Relaxed crystal structures

Nb5Ga13 (Cmmm), relaxed in r2SCAN:
{"group": "Cmmm", "cell": {"a": 3.767, "b": 40.392, "c": 3.757}, "sites": [["Nb", "2a", 0, 0, 0], ["Nb", "4i", 0, 0.2161, 0], ["Nb", "4j", 0, 0.3921, 0.5], ["Ga", "2c", 0.5, 0, 0.5], ["Ga", "4i", 0, 0.1116, 0], ["Ga", "4i", 0, 0.3354, 0], ["Ga", "4i", 0, 0.4455, 0], ["Ga", "4j", 0, 0.0547, 0.5], ["Ga", "4j", 0, 0.164, 0.5], ["Ga", "4j", 0, 0.2717, 0.5]]}

NbNi4Ga3 (Im-3m), relaxed in r2SCAN:
{"group": "Im-3m", "cell": {"a": 5.875}, "sites": [["Nb", "2a", 0, 0, 0], ["Ga", "6b", 0, 0.5, 0.5], ["Ni", "8c", 0.25, 0.25, 0.25]]}

NbCu2Ga5 (I4/mmm), relaxed in r2SCAN:
{"group": "I4/mmm", "cell": {"a": 3.772, "c": 16.418}, "sites": [["Nb", "2a", 0, 0, 0], ["Ga", "2b", 0, 0, 0.5], ["Ga", "8g", 0, 0.5, 0.1356], ["Cu", "4e", 0, 0, 0.2592]]}

NbNi4Ga4 (P63/mmc), relaxed in r2SCAN:
{"group": "P6_3/mmc", "cell": {"a": 4.035, "c": 17.322}, "sites": [["Nb", "2c", "1/3", "2/3", 0.25], ["Ni", "4f", "1/3", "2/3", 0.6787], ["Ni", "4f", "1/3", "2/3", 0.0999], ["Ga", "4e", 0, 0, 0.147], ["Ga", "4f", "1/3", "2/3", 0.5399]]}

NbNi5Ga4 (P63/mmc), relaxed in r2SCAN:
{"group": "P6_3/mmc", "cell": {"a": 4.044, "c": 17.686}, "sites": [["Nb", "2c", "1/3", "2/3", 0.25], ["Ni", "4f", "1/3", "2/3", 0.6807], ["Ni", "4f", "1/3", "2/3", 0.0981], ["Ga", "4e", 0, 0, 0.1492], ["Ga", "4f", "1/3", "2/3", 0.5449], ["Ni", "2a", 0, 0, 0]]}

NbNi5Ga4 (P-3m1), relaxed in r2SCAN:
{"group": "P-3m1", "cell": {"a": 4.037, "c": 17.731}, "sites": [["Nb", "2d", "1/3", "2/3", 0.1084], ["Ni", "2d", "1/3", "2/3", 0.9636], ["Ni", "2d", "1/3", "2/3", 0.8241], ["Ni", "2d", "1/3", "2/3", 0.2608], ["Ni", "2c", 0, 0, 0.3602], ["Ni", "2d", "1/3", "2/3", 0.5447], ["Ga", "1a", 0, 0, 0], ["Ga", "2c", 0, 0, 0.2096], ["Ga", "2d", "1/3", "2/3", 0.6878], ["Ga", "2d", "1/3", "2/3", 0.4035], ["Ga", "1b", 0, 0, 0.5]]}

Nb2Ni11Ga7 (P-3m1), relaxed in r2SCAN:
{"group": "P-3m1", "cell": {"a": 4.013, "c": 17.714}, "sites": [["Nb", "2d", "1/3", "2/3", 0.1094], ["Ni", "2d", "1/3", "2/3", 0.9637], ["Ni", "2d", "1/3", "2/3", 0.8243], ["Ni", "2d", "1/3", "2/3", 0.2636], ["Ni", "2c", 0, 0, 0.3596], ["Ni", "2d", "1/3", "2/3", 0.55], ["Ga", "1a", 0, 0, 0], ["Ga", "2c", 0, 0, 0.2119], ["Ga", "2d", "1/3", "2/3", 0.6875], ["Ga", "2d", "1/3", "2/3", 0.4134], ["Ni", "1b", 0, 0, 0.5]]}

NbNi5Ga4 (R-3m), relaxed in r2SCAN:
{"group": "R-3m", "cell": {"a": 4.036, "c": 53.224}, "sites": [["Nb", "6c", 0, 0, 0.0522], ["Ni", "3a", 0, 0, 0], ["Ni", "3b", 0, 0, 0.5], ["Ni", "6c", 0, 0, 0.3614], ["Ni", "6c", 0, 0, 0.4078], ["Ni", "6c", 0, 0, 0.103], ["Ni", "6c", 0, 0, 0.1972], ["Ga", "6c", 0, 0, 0.3147], ["Ga", "6c", 0, 0, 0.2476], ["Ga", "6c", 0, 0, 0.4529], ["Ga", "6c", 0, 0, 0.1504]]}

NbNi5Ga4 (P4/nmm), relaxed in r2SCAN:
{"group": "P4/nmm", "origin": 1, "cell": {"a": 4.115, "c": 14.658}, "sites": [["Ni", "2a", 0, 0, 0], ["Ni", "4f", 0, 0, 0.2127], ["Ni", "4f", 0, 0, 0.4048], ["Nb", "2c", 0, 0.5, 0.1033], ["Ga", "2c", 0, 0.5, 0.8941], ["Ga", "2c", 0, 0.5, 0.3055], ["Ga", "2c", 0, 0.5, 0.693], ["Ga", "2c", 0, 0.5, 0.4993]]}

Nb2Ni7Ga5 (P-3m1), relaxed in r2SCAN:
{"group": "P-3m1", "cell": {"a": 4.037, "c": 12.657}, "sites": [["Nb", "2d", "1/3", "2/3", 0.1518], ["Ni", "2d", "1/3", "2/3", 0.949], ["Ni", "2d", "1/3", "2/3", 0.7536], ["Ni", "2d", "1/3", "2/3", 0.3641], ["Ni", "1b", 0, 0, 0.5], ["Ga", "1a", 0, 0, 0], ["Ga", "2c", 0, 0, 0.2911], ["Ga", "2d", "1/3", "2/3", 0.5635]]}
